Relaxed crystal structures

Mo2GaAlGe2 (C2), relaxed in r2SCAN:
{"group": "C2", "cell": {"a": 4.852, "b": 8.419, "c": 5.023, "beta": 118.72}, "sites": [["Mo", "2a", 0, 0, 0], ["Al", "2a", 0, 0.3384, 0], ["Ge", "2a", 0, 0.6656, 0], ["Mo", "2b", 0, 0.752, 0.5], ["Ga", "2b", 0, 0.0858, 0.5], ["Ge", "2b", 0, 0.4129, 0.5]]}

MoCoNi2 (Pmmn), relaxed in r2SCAN:
{"group": "Pmmn", "origin": 1, "cell": {"a": 4.133, "b": 5.005, "c": 4.489}, "sites": [["Mo", "2a", 0, 0, 0.6484], ["Co", "2b", 0, 0.5, 0.6763], ["Ni", "4e", 0, 0.2472, 0.1538]]}
